Relaxed point defects in TlInSe2 (R-3m)

Each is one defect in a periodic cell, named by the atoms that it adds and removes. Nearby atoms may have rearranged, and its site needn't be the most stable one. Unless it was free, the lattice is the bulk crystal's, which may come from another functional.

Tl in place of one Se atom (In12Se23Tl13, charge -1), relaxed in r2SCAN+rVV10:
48
Lattice="-8.037 2.3201 -7.6314 -2.0092 -8.1202 -7.6314 -10.0462 1.16 7.6314" pbc="T T T"
In -10.075 -3.555 -11.434
Se -12.183 -2.283 -9.928
Se -6.004 -5.737 -9.787
Se -7.968 -2.299 -9.748
Tl -9.943 -5.843 -9.604
Tl -10.133 -1.203 -7.71
Tl -15.968 -4.675 -7.566
Tl -19.999 -4.564 -7.567
Tl -12.106 -4.488 -7.576
Tl -7.962 -4.608 -7.422
Se -8.136 -0.092 -5.574
Se -4.133 -6.998 -5.534
Se -17.931 -3.382 -5.514
Se -12.274 -0.105 -5.466
Se -6.022 -3.468 -5.354
Se -8.059 -6.989 -5.317
Se -10.069 -3.471 -5.317
Se -14.081 -3.496 -5.197
In -10.238 1.055 -4.293
In -6.087 1.158 -3.927
In -10.079 -5.809 -3.83
In -6.041 -5.792 -3.838
In -12.058 -2.325 -3.779
In -8.027 -2.319 -3.828
In -14.058 -5.767 -3.698
In -16.085 -2.326 -3.708
In -4.01 -2.32 -3.747
In -14.067 1.17 -3.749
Se -9.997 -0.966 -2.444
Se -11.873 2.28 -2.424
Se -8.106 -4.669 -2.332
Se -6.058 -1.238 -2.302
Se -12.009 -4.601 -2.234
Se -13.968 -1.117 -2.221
Se -1.989 -1.137 -2.202
Se -16.022 2.361 -2.227
Tl -6.178 -3.54 -0.146
Tl -4.098 -0.007 -0.076
Tl -14.029 -3.427 -0.029
Tl -16.017 0.01 -0.041
Tl -12.004 0.012 0.022
Tl -10.024 -3.359 0.074
Tl -7.998 -0.203 0.077
Se -12.014 -2.332 2.431
Se -14.014 1.168 2.396
Se -10.044 1.155 2.355
Se -8.054 -2.348 2.476
In -10.023 -1.172 3.947

Tl in place of one Se atom (In12Se23Tl13, charge -3), relaxed in r2SCAN+rVV10:
48
Lattice="-8.037 2.3201 -7.6314 -2.0092 -8.1202 -7.6314 -10.0462 1.16 7.6314" pbc="T T T"
Tl -10.014 -5.781 -15.099
In -10.035 -3.527 -11.476
Se -12.174 -2.28 -9.959
Tl -10.121 -5.861 -9.769
Se -5.912 -5.725 -9.78
Se -7.928 -2.247 -9.765
Tl -16.043 -4.621 -7.65
Tl -12.115 -4.475 -7.664
Tl -10.099 -1.191 -7.669
Tl -8.055 -4.675 -7.575
Se -8.03 -0.185 -5.654
Se -4.162 -6.87 -5.64
Se -17.921 -3.383 -5.486
Se -8.084 -6.98 -5.35
Se -10.073 -3.516 -5.356
Se -6.03 -3.473 -5.379
Se -12.095 -0.013 -5.364
Se -14.087 -3.508 -5.241
In -10.026 1.166 -3.993
In -6.016 -5.813 -3.88
In -8.041 -2.307 -3.865
In -6.066 1.19 -3.877
In -10.074 -5.814 -3.823
In -12.059 -2.344 -3.822
In -4.039 -2.325 -3.798
In -14.075 1.169 -3.792
In -14.047 -5.791 -3.731
In -16.081 -2.319 -3.727
Se -12.036 -4.675 -2.258
Se -8.06 -4.66 -2.345
Se -10.073 -1.251 -2.338
Se -6.072 -1.255 -2.305
Se -13.979 -1.123 -2.306
Se -16.094 2.358 -2.256
Se -12.128 2.355 -2.32
Se -2.016 -1.164 -2.229
Tl -6.029 -3.477 -0.106
Tl -4.068 -0.01 -0.05
Tl -9.994 -3.457 -0.01
Tl -13.999 -3.399 -0.038
Tl -8.006 -0.152 -0.024
Tl -15.965 0.005 -0.043
Tl -12.031 0.014 -0.05
Se -10.042 1.161 2.296
Se -11.992 -2.296 2.391
Se -8.056 -2.336 2.409
Se -14.005 1.189 2.392
In -10.03 -1.153 3.895

Tl in place of one Se atom (In12Se23Tl13, charge +2, atomic moments summing to 0.5 μB), relaxed in r2SCAN+rVV10:
48
Lattice="-8.037 2.3201 -7.6314 -2.0092 -8.1202 -7.6314 -10.0462 1.16 7.6314" pbc="T T T"
In -10.069 -3.272 -11.681
Se -6.105 -5.793 -10.024
Se -8.07 -2.403 -10.001
Se -12.001 -2.391 -9.884
Tl -9.892 -5.728 -9.63
Tl -4.055 -4.613 -7.653
Tl -9.949 -1.19 -7.66
Tl -6.032 -1.199 -7.658
Tl -16.094 -4.655 -7.642
Tl -12.058 -4.634 -7.439
Tl -7.963 -4.603 -7.306
Se -18.123 -3.511 -5.382
Se -14.038 -3.513 -5.406
Se -12.149 -0.05 -5.447
Se -8.026 -6.96 -5.305
Se -3.995 -6.985 -5.323
Se -10.042 -3.468 -5.308
Se -6.012 -3.469 -5.256
Se -8.039 0.059 -5.29
In -5.815 1.032 -4.083
In -10.241 1.064 -4.029
In -16.089 -2.328 -3.886
In -14.055 -5.808 -3.813
In -10.058 -5.806 -3.78
In -6.017 -5.803 -3.764
In -12.078 -2.327 -3.82
In -8.035 -2.304 -3.766
In -14.083 1.145 -3.817
In -4.03 -2.327 -3.694
Se -12.094 -4.616 -2.295
Se -8.057 -4.646 -2.277
Se -14.096 -1.179 -2.336
Se -2.025 -1.167 -2.274
Se -10.042 -1.089 -2.332
Se -6.071 -1.05 -2.271
Se -16.075 2.275 -2.297
Se -11.999 2.293 -2.322
Tl -6.056 -3.477 -0.124
Tl -12.013 0.007 -0.137
Tl -10.073 -3.491 -0.012
Tl -4.008 0.113 -0.038
Tl -8.039 -0.026 0.199
Se -8.054 -2.3 2.244
Se -12.081 -2.2 2.228
Se -13.946 1.057 2.206
Se -10.031 1.165 2.32
In -10.052 -1.163 3.829
Tl -10.061 1.149 7.59

Tl in place of one Se atom (In12Se23Tl13, charge -2, atomic moments summing to 0.6 μB), relaxed in r2SCAN+rVV10:
48
Lattice="-8.037 2.3201 -7.6314 -2.0092 -8.1202 -7.6314 -10.0462 1.16 7.6314" pbc="T T T"
Tl -10.051 -5.797 -15.152
In -10.093 -3.436 -11.417
Se -12.193 -2.241 -9.891
Tl -10.076 -5.841 -9.827
Se -5.926 -5.721 -9.839
Se -7.919 -2.255 -9.806
Tl -12.091 -4.559 -7.655
Tl -10.023 -1.192 -7.667
Tl -8.056 -4.673 -7.561
Tl -16.095 -4.609 -7.628
Se -4.132 -6.83 -5.58
Se -7.969 -0.168 -5.591
Se -18.033 -3.455 -5.367
Se -10.071 -3.506 -5.361
Se -6.037 -3.487 -5.359
Se -12.079 -0.008 -5.398
Se -8.076 -6.979 -5.348
Se -14.065 -3.516 -5.304
In -10.023 1.169 -4.015
In -10.074 -5.812 -3.829
In -6.024 -5.807 -3.842
In -16.09 -2.322 -3.793
In -12.042 -2.332 -3.834
In -8.039 -2.318 -3.844
In -4.031 -2.326 -3.811
In -6.001 1.092 -3.845
In -14.064 1.176 -3.811
In -14.038 -5.79 -3.749
Se -13.999 -1.131 -2.365
Se -12.045 -4.658 -2.273
Se -8.075 -4.661 -2.342
Se -6.038 -1.279 -2.282
Se -10.061 -1.247 -2.31
Se -16.086 2.349 -2.267
Se -12.124 2.351 -2.296
Se -2.018 -1.16 -2.244
Tl -15.955 -0.007 -0.051
Tl -12.039 -0.004 -0.103
Tl -10.026 -3.521 0.012
Tl -6.081 -3.483 -0.037
Tl -14.014 -3.385 -0.043
Tl -8.017 -0.094 -0.013
Tl -4.04 0.059 -0.037
Se -10.044 1.156 2.293
Se -12.006 -2.299 2.386
Se -8.073 -2.306 2.354
Se -13.998 1.18 2.37
In -10.031 -1.145 3.894

In in place of one Se atom (In13Se23Tl12, charge +1), relaxed in r2SCAN+rVV10:
48
Lattice="-8.037 2.3201 -7.6314 -2.0092 -8.1202 -7.6314 -10.0462 1.16 7.6314" pbc="T T T"
In -10.129 -3.578 -11.321
Se -6.106 -5.809 -10.049
Se -8.019 -2.392 -9.769
Se -12.16 -2.289 -9.756
In -9.668 -5.909 -9.536
Tl -10.019 -1.148 -7.668
Tl -11.985 -4.676 -7.568
Tl -16.045 -4.623 -7.641
Tl -4.031 -4.61 -7.595
Tl -7.913 -4.634 -7.305
Se -4.133 -6.95 -5.352
Se -18.052 -3.46 -5.444
Se -14.02 -3.483 -5.427
Se -10.025 -3.47 -5.356
Se -12.216 -0.038 -5.443
Se -8.069 0.127 -5.381
Se -6.012 -3.476 -5.259
Se -8.063 -6.988 -5.242
In -5.78 1.089 -4.264
In -10.279 1.119 -4.095
In -14.018 -5.782 -3.86
In -12.073 -2.314 -3.874
In -10.08 -5.797 -3.794
In -16.095 -2.32 -3.788
In -8.032 -2.269 -3.841
In -6.067 -5.798 -3.713
In -4.014 -2.336 -3.68
In -14.115 1.146 -3.725
Se -10.017 -1.035 -2.435
Se -6.098 -0.933 -2.423
Se -12.081 -4.564 -2.313
Se -8.103 -4.595 -2.277
Se -14.034 -1.188 -2.272
Se -11.983 2.259 -2.277
Se -2.041 -1.11 -2.235
Se -16.106 2.333 -2.22
Tl -6.182 -3.304 -0.144
Tl -16.038 -0.027 -0.054
Tl -12.082 -6.85 -0.003
Tl -10.095 -3.391 0.023
Tl -11.915 -0.165 -0.03
Tl -4.089 0.125 -0.033
Tl -8.023 -0.192 0.15
Se -13.857 1.031 2.171
Se -10.018 1.126 2.329
Se -8.097 -2.358 2.444
Se -12.075 -2.42 2.473
In -10.082 -1.214 3.958

In in place of one Se atom (In13Se23Tl12, charge +3), relaxed in r2SCAN+rVV10:
48
Lattice="-8.037 2.3201 -7.6314 -2.0092 -8.1202 -7.6314 -10.0462 1.16 7.6314" pbc="T T T"
In -10.041 -3.238 -11.656
Se -6.078 -5.779 -10.003
Se -8.042 -2.374 -10.007
Se -11.998 -2.346 -9.877
In -9.961 -5.753 -9.633
Tl -4.036 -4.654 -7.659
Tl -6.062 -1.163 -7.655
Tl -16.108 -4.653 -7.643
Tl -9.949 -1.163 -7.648
Tl -12.019 -4.64 -7.416
Tl -7.994 -4.607 -7.332
Se -12.156 -0.059 -5.453
Se -14.029 -3.529 -5.445
Se -8.015 -6.961 -5.317
Se -18.142 -3.517 -5.338
Se -10.042 -3.457 -5.316
Se -6.059 -3.499 -5.292
Se -3.953 -7.005 -5.224
Se -8.043 0.08 -5.213
In -10.279 1.025 -3.993
In -5.812 1.041 -4.014
In -16.094 -2.331 -3.911
In -14.054 -5.806 -3.825
In -10.055 -5.804 -3.803
In -6.014 -5.799 -3.751
In -12.088 -2.34 -3.827
In -8.028 -2.312 -3.751
In -14.098 1.146 -3.836
In -4.008 -2.317 -3.735
Se -14.114 -1.184 -2.372
Se -8.061 -4.654 -2.283
Se -12.087 -4.625 -2.315
Se -2.006 -1.159 -2.299
Se -10.035 -1.113 -2.295
Se -16.07 2.287 -2.318
Se -12.004 2.307 -2.297
Se -6.02 -1.11 -2.245
Tl -12.058 0 -0.154
Tl -6.051 -3.497 -0.129
Tl -10.076 -3.517 -0.013
Tl -3.97 0.093 -0.019
Tl -8.016 0.03 0.212
Se -8.059 -2.265 2.18
Se -12.091 -2.203 2.212
Se -13.983 1.069 2.213
Se -10.034 1.162 2.27
In -10.043 -1.15 3.807
Tl -10.052 1.152 7.575

In in place of one Se atom (In13Se23Tl12, charge -1), relaxed in r2SCAN+rVV10:
48
Lattice="-8.037 2.3201 -7.6314 -2.0092 -8.1202 -7.6314 -10.0462 1.16 7.6314" pbc="T T T"
In -10.068 -3.343 -11.299
In -10.078 -5.824 -10.017
Se -5.854 -5.683 -9.858
Se -12.207 -2.23 -9.848
Se -7.857 -2.224 -9.844
Tl -12.008 -4.656 -7.665
Tl -8.068 -4.671 -7.695
Tl -16.163 -4.586 -7.607
Tl -14.107 -1.171 -7.612
Tl -9.94 -1.187 -7.633
Tl -8.063 2.307 -7.518
Se -4.087 -6.844 -5.47
Se -7.965 -0.118 -5.475
Se -8.078 -6.962 -5.379
Se -14.024 -3.568 -5.427
Se -10.065 -3.517 -5.388
Se -6.077 -3.513 -5.387
Se -12.039 0.013 -5.407
Se -18.077 -3.48 -5.29
In -12.048 -2.358 -3.877
In -16.082 -2.32 -3.88
In -10.112 1.121 -3.866
In -14.093 1.184 -3.866
In -14.021 -5.808 -3.776
In -10.062 -5.809 -3.833
In -6.031 -5.809 -3.829
In -8.047 -2.322 -3.84
In -4.03 -2.328 -3.799
In -5.917 1.068 -3.683
Se -14.036 -1.147 -2.466
Se -12.049 -4.669 -2.318
Se -8.069 -4.654 -2.338
Se -10.094 -1.314 -2.271
Se -16.097 2.342 -2.309
Se -12.209 2.351 -2.261
Se -6.028 -1.332 -2.233
Se -2.02 -1.16 -2.237
Tl -12.099 -0.034 -0.129
Tl -10.052 -3.586 0.03
Tl -13.982 -3.39 0.001
Tl -15.943 0.02 0.001
Tl -8.024 0.045 -0.035
Tl -3.993 0.119 0.002
Se -8.099 -2.244 2.221
Se -10.057 1.147 2.258
Se -12.021 -2.309 2.406
Se -14.03 1.183 2.398
In -10.036 -1.119 3.869

In in place of one Se atom (In13Se23Tl12, charge -3), relaxed in r2SCAN+rVV10:
48
Lattice="-8.037 2.3201 -7.6314 -2.0092 -8.1202 -7.6314 -10.0462 1.16 7.6314" pbc="T T T"
Tl -10.016 -5.782 -15.091
In -10.035 -3.531 -11.441
Se -12.181 -2.272 -9.96
In -10.101 -5.853 -9.806
Se -5.903 -5.722 -9.783
Se -7.926 -2.242 -9.765
Tl -12.085 -4.503 -7.706
Tl -10.096 -1.19 -7.664
Tl -8.077 -4.69 -7.608
Tl -16.047 -4.615 -7.646
Se -4.157 -6.878 -5.62
Se -8.033 -0.177 -5.637
Se -17.929 -3.387 -5.47
Se -8.089 -6.977 -5.358
Se -10.07 -3.521 -5.365
Se -6.026 -3.473 -5.39
Se -14.083 -3.508 -5.25
Se -12.073 0.002 -5.342
In -6.021 -5.811 -3.887
In -8.04 -2.31 -3.872
In -10.017 1.167 -3.936
In -10.073 -5.814 -3.827
In -12.062 -2.348 -3.83
In -4.042 -2.324 -3.808
In -14.079 1.169 -3.797
In -6.065 1.191 -3.844
In -14.042 -5.791 -3.735
In -16.077 -2.316 -3.734
Se -12.032 -4.678 -2.263
Se -8.057 -4.657 -2.348
Se -10.083 -1.271 -2.335
Se -6.071 -1.262 -2.307
Se -13.983 -1.126 -2.309
Se -16.096 2.361 -2.259
Se -12.148 2.357 -2.313
Se -2.017 -1.165 -2.234
Tl -6.029 -3.472 -0.092
Tl -8.023 -0.113 -0.065
Tl -9.989 -3.456 -0.003
Tl -13.996 -3.404 -0.032
Tl -15.97 0.007 -0.037
Tl -12.038 0.008 -0.047
Tl -4.067 -0.009 -0.047
Se -10.046 1.158 2.291
Se -11.99 -2.316 2.402
Se -8.052 -2.334 2.402
Se -14.019 1.203 2.4
In -10.028 -1.153 3.891

In in place of one Se atom (In13Se23Tl12, charge +2, atomic moments summing to 0.6 μB), relaxed in r2SCAN+rVV10:
48
Lattice="-8.037 2.3201 -7.6314 -2.0092 -8.1202 -7.6314 -10.0462 1.16 7.6314" pbc="T T T"
In -10.089 -3.365 -11.559
Se -6.053 -5.772 -10.002
Se -8.03 -2.371 -9.951
Se -12.072 -2.298 -9.878
In -9.841 -5.67 -9.616
Tl -9.957 -1.181 -7.668
Tl -16.082 -4.666 -7.639
Tl -12.027 -4.648 -7.476
Tl -7.974 -4.598 -7.331
Se -12.148 -0.051 -5.469
Se -18.111 -3.526 -5.372
Se -14.015 -3.523 -5.431
Se -8.034 -6.951 -5.321
Se -4.031 -6.988 -5.334
Se -10.04 -3.472 -5.323
Se -6.059 -3.497 -5.295
Se -8.038 0.082 -5.255
In -10.256 1.07 -4.042
In -5.826 1.052 -4.01
In -16.094 -2.319 -3.883
In -14.047 -5.807 -3.817
In -10.059 -5.805 -3.785
In -6.031 -5.804 -3.757
In -12.073 -2.324 -3.844
In -8.043 -2.312 -3.761
In -14.084 1.148 -3.844
In -4.017 -2.323 -3.739
Se -14.085 -1.174 -2.367
Se -12.086 -4.606 -2.307
Se -8.068 -4.65 -2.276
Se -2.015 -1.164 -2.286
Se -10.043 -1.084 -2.336
Se -6.041 -1.108 -2.302
Se -16.066 2.281 -2.314
Se -11.992 2.291 -2.319
Tl -6.081 -3.459 -0.102
Tl -12.023 -0.022 -0.1
Tl -4.023 0.092 -0.05
Tl -14.085 -3.453 -0.024
Tl -10.074 -3.478 -0.002
Tl -16.074 -0.02 -0.035
Tl -8.033 -0.005 0.151
Se -8.062 -2.307 2.25
Se -13.973 1.071 2.229
Se -12.085 -2.29 2.275
Se -10.04 1.158 2.312
In -10.051 -1.18 3.833
Tl -10.047 1.16 7.587

In in place of one Se atom (In13Se23Tl12, charge -2, atomic moments summing to 0.6 μB), relaxed in r2SCAN+rVV10:
48
Lattice="-8.037 2.3201 -7.6314 -2.0092 -8.1202 -7.6314 -10.0462 1.16 7.6314" pbc="T T T"
Tl -10.048 -5.796 -15.131
In -10.053 -3.442 -11.374
In -10.093 -5.84 -9.906
Se -12.197 -2.252 -9.893
Se -5.882 -5.7 -9.822
Se -7.888 -2.24 -9.806
Tl -12.049 -4.596 -7.695
Tl -10.009 -1.195 -7.655
Tl -8.078 -4.686 -7.645
Tl -16.094 -4.6 -7.624
Se -7.99 -0.151 -5.554
Se -4.123 -6.854 -5.544
Se -8.084 -6.968 -5.366
Se -10.068 -3.523 -5.378
Se -6.05 -3.496 -5.386
Se -18.003 -3.431 -5.388
Se -12.058 0.005 -5.386
Se -14.051 -3.528 -5.326
In -6.027 -5.809 -3.854
In -12.05 -2.35 -3.854
In -8.041 -2.321 -3.856
In -10.057 1.147 -3.922
In -10.071 -5.814 -3.831
In -16.075 -2.317 -3.813
In -4.039 -2.33 -3.802
In -5.994 1.139 -3.772
In -14.085 1.179 -3.832
In -14.034 -5.795 -3.75
Se -14.006 -1.133 -2.386
Se -12.041 -4.672 -2.284
Se -8.069 -4.659 -2.342
Se -10.084 -1.291 -2.305
Se -6.045 -1.3 -2.271
Se -16.095 2.351 -2.272
Se -12.179 2.352 -2.291
Se -2.02 -1.16 -2.232
Tl -12.061 -0.008 -0.099
Tl -8.025 -0.026 -0.056
Tl -10.021 -3.516 0.013
Tl -6.067 -3.487 -0.037
Tl -13.99 -3.393 -0.02
Tl -15.951 0.01 -0.022
Tl -4.038 0.07 -0.027
Se -8.073 -2.291 2.327
Se -10.054 1.151 2.284
Se -12.009 -2.316 2.412
Se -14.028 1.192 2.404
In -10.032 -1.137 3.891

In in place of one Tl atom (In13Se24Tl11, charge +2), relaxed in r2SCAN+rVV10:
48
Lattice="-8.037 2.3201 -7.6314 -2.0092 -8.1202 -7.6314 -10.0462 1.16 7.6314" pbc="T T T"
In -10.021 -3.5 -11.692
Se -10.032 -5.79 -10.214
Se -12.069 -2.427 -10.054
Se -6.123 -5.725 -10.019
Se -8.016 -2.442 -10.018
Tl -8.153 -4.714 -7.656
Tl -10.032 -1.403 -7.669
Tl -15.871 -4.775 -7.606
Tl -12.008 -4.724 -7.631
Tl -5.935 -1.34 -7.635
Tl -14.064 -1.162 -7.632
In -8.04 2.315 -7.633
Se -3.871 -6.999 -5.801
Se -7.998 0.128 -5.78
Se -18.14 -3.516 -5.745
Se -11.991 0.022 -5.536
Se -6.179 -3.579 -5.328
Se -8.186 -6.946 -5.155
Se -10.106 -3.611 -5.16
Se -13.97 -3.518 -5.219
In -9.956 1.21 -4.127
In -6.032 1.187 -4.059
In -12.006 -2.19 -3.897
In -13.906 1.13 -3.92
In -4.164 -2.401 -3.826
In -15.939 -2.244 -3.817
In -6.188 -5.774 -3.716
In -8.089 -2.458 -3.734
In -14.057 -5.825 -3.577
In -10.138 -5.85 -3.509
Se -9.987 -1.03 -2.475
Se -11.909 2.304 -2.479
Se -6.126 -1.123 -2.417
Se -13.92 -1.067 -2.313
Se -8.104 -4.668 -2.096
Se -12.096 -4.767 -1.856
Se -1.948 -1.121 -1.884
Se -16.221 2.36 -1.835
Tl -14.159 -3.301 -0.001
Tl -10.059 -3.24 0.035
Tl -11.943 0.069 0.017
Tl -8.085 0.078 -0.004
Tl -4.222 0.129 -0.028
Se -12.076 -2.199 2.39
Se -8.025 -2.216 2.419
Se -13.967 1.086 2.387
Se -10.063 1.143 2.579
In -10.072 -1.141 4.063

Tl in place of one In atom (In22Se46Tl24, charge -2), relaxed in r2SCAN+rVV10:
92
Lattice="-12.0554 2.3201 -7.6314 -10.0462 -10.4403 0 -12.0554 4.6401 7.6314" pbc="T T T"
Se -24.111 -6.976 -5.35
Se -20.09 -6.963 -5.372
Se -22.107 -3.502 -5.384
Se -18.055 -3.502 -5.376
Se -14.055 -3.457 -5.325
Se -16.058 0.007 -5.339
Se -12.062 0.004 -5.336
In -20.091 -2.354 -3.872
In -16.087 -9.272 -3.823
In -26.076 -5.818 -3.778
In -22.093 -5.826 -3.836
In -18.089 -5.808 -3.813
In -14.066 -5.768 -3.763
In -24.111 -2.337 -3.848
In -16.068 -2.312 -3.818
In -12.062 -2.298 -3.799
In -18.069 1.15 -3.811
In -14.055 1.152 -3.8
In -10.054 1.165 -3.829
Se -22.096 -1.17 -2.396
Se -6.039 -1.204 -2.386
Se -18.097 -8.129 -2.293
Se -14.096 -8.104 -2.255
Se -20.102 -4.664 -2.308
Se -28.058 -4.647 -2.251
Se -24.07 -4.649 -2.29
Se -16.101 -4.619 -2.258
Se -12.047 -4.621 -2.251
Se -26.129 -1.191 -2.34
Se -18.139 -1.208 -2.346
Se -14.064 -1.161 -2.26
Se -10.045 -1.147 -2.281
Se -20.092 2.267 -2.258
Se -16.053 2.287 -2.252
Se -12.048 2.315 -2.295
Tl -26.068 3.498 -0.109
Tl -22.147 3.493 -0.098
Tl -16.107 -6.972 0.014
Tl -12.073 -6.98 -0.003
Tl -8.023 -6.955 -0.015
Tl -18.115 -3.484 0.012
Tl -14.077 -3.489 0.013
Tl -10.024 -3.463 -0.003
Tl -5.992 -3.468 -0.016
Tl -30.031 -3.397 -0.014
Tl -26.068 -3.442 0.001
Tl -22.082 -3.373 0.029
Tl -24.128 -0.108 -0.031
Tl -16.181 -0.082 0.012
Tl -28.096 0.005 -0.014
Tl -20.142 -0.039 -0.001
Tl -7.934 -0.03 0.026
Tl -4.118 0.03 -0.025
Tl -18.082 3.478 0
Tl -20.142 -6.982 0.107
Tl -12.045 0.054 0.086
Tl -14.017 3.468 0.098
Se -14.3 1.045 2.129
Se -22.092 -5.521 2.188
Se -12.068 -2.318 2.225
Se -9.808 1.045 2.168
Se -18.092 -5.805 2.317
Se -14.067 -5.822 2.282
Se -16.096 -2.369 2.291
Se -28.073 -2.273 2.343
Se -20.081 -2.292 2.338
Se -8.004 -2.337 2.252
Se -22.138 1.166 2.288
Se -18.153 1.165 2.251
Se -20.112 4.67 2.252
Se -16.073 4.691 2.257
Se -24.115 -2.311 2.393
Se -6.016 1.203 2.386
In -16.08 -4.671 3.824
In -14.068 -1.165 3.777
In -10.043 -1.169 3.777
In -22.098 -1.148 3.845
In -18.075 -1.133 3.804
In -20.134 2.336 3.778
In -16.085 2.333 3.758
Tl -12.054 2.319 3.815
In -24.113 -4.634 3.851
In -20.088 -4.637 3.851
In -8.024 2.307 3.875
Se -18.059 -3.433 5.338
Se -20.087 0.018 5.348
Se -16.064 0.003 5.313
Se -22.087 -3.486 5.403
Se -12.063 -0.282 5.441
Se -14.302 3.594 5.462
Se -9.81 3.595 5.501
Tl -12.066 4.582 7.545

One In vacancy (In22Se46Tl23, charge -3), relaxed in r2SCAN+rVV10:
91
Lattice="-12.0554 2.3201 -7.6314 -10.0462 -10.4403 0 -12.0554 4.6401 7.6314" pbc="T T T"
Se -24.11 -6.968 -5.353
Se -20.102 -6.96 -5.367
Se -22.103 -3.494 -5.373
Se -18.058 -3.487 -5.364
Se -14.056 -3.469 -5.334
Se -16.063 0.008 -5.338
Se -12.062 0.009 -5.339
In -26.086 -5.819 -3.786
In -22.098 -5.823 -3.824
In -18.104 -5.811 -3.814
In -14.078 -5.783 -3.793
In -24.107 -2.33 -3.831
In -20.084 -2.337 -3.843
In -16.058 -2.308 -3.817
In -12.062 -2.298 -3.807
In -18.066 1.156 -3.808
In -14.057 1.158 -3.806
In -10.057 1.162 -3.823
In -6.049 1.165 -3.824
Se -6.025 -1.197 -2.38
Se -22.097 -1.141 -2.391
Se -18.098 -8.128 -2.292
Se -14.087 -8.118 -2.276
Se -20.106 -4.651 -2.297
Se -28.084 -4.647 -2.27
Se -24.085 -4.645 -2.288
Se -16.103 -4.632 -2.268
Se -12.058 -4.628 -2.259
Se -26.128 -1.165 -2.342
Se -18.113 -1.189 -2.321
Se -14.059 -1.16 -2.264
Se -10.05 -1.152 -2.278
Se -20.086 2.274 -2.25
Se -16.056 2.299 -2.258
Se -12.052 2.312 -2.292
Tl -26.065 3.509 -0.158
Tl -22.157 3.5 -0.151
Tl -30.126 -3.463 -0.103
Tl -24.097 -0.038 -0.124
Tl -4.061 -0.008 -0.125
Tl -16.084 -6.995 -0.003
Tl -12.068 -6.985 -0.009
Tl -8.024 -6.963 -0.008
Tl -18.103 -3.469 0.013
Tl -14.081 -3.479 0.009
Tl -10.035 -3.457 0.008
Tl -26.096 -3.432 -0.01
Tl -6.021 -3.443 0
Tl -28.114 -0.007 -0.013
Tl -20.124 -0.048 0.009
Tl -18.084 3.479 0.001
Tl -22.123 -3.441 0.123
Tl -16.091 -0.018 0.103
Tl -7.998 0.008 0.126
Tl -20.152 -6.99 0.156
Tl -12.048 0.075 0.151
Tl -14.012 3.459 0.151
Se -22.096 -5.666 2.227
Se -12.075 -2.318 2.233
Se -14.176 1.12 2.215
Se -9.947 1.109 2.234
Se -16.083 4.686 2.25
Se -18.08 -5.797 2.292
Se -14.065 -5.813 2.284
Se -28.105 -2.29 2.32
Se -20.089 -2.315 2.341
Se -16.086 -2.344 2.302
Se -8.019 -2.322 2.276
Se -22.131 1.164 2.289
Se -18.133 1.165 2.27
Se -20.114 4.66 2.258
Se -24.119 -2.339 2.39
Se -6.034 1.198 2.378
In -24.081 -4.69 3.836
In -20.123 -4.705 3.834
In -16.078 -4.66 3.822
In -22.108 -1.151 3.831
In -18.083 -1.142 3.808
In -14.038 -1.096 3.793
In -10.08 -1.108 3.797
In -20.13 2.338 3.788
In -16.026 2.339 3.781
In -8.088 2.301 3.848
Se -18.075 -3.458 5.327
Se -20.094 0.011 5.347
Se -16.08 -0.004 5.336
Se -22.084 -3.483 5.397
Se -12.066 -0.133 5.402
Se -14.168 3.532 5.396
Se -9.938 3.52 5.414
Tl -12.068 4.565 7.479
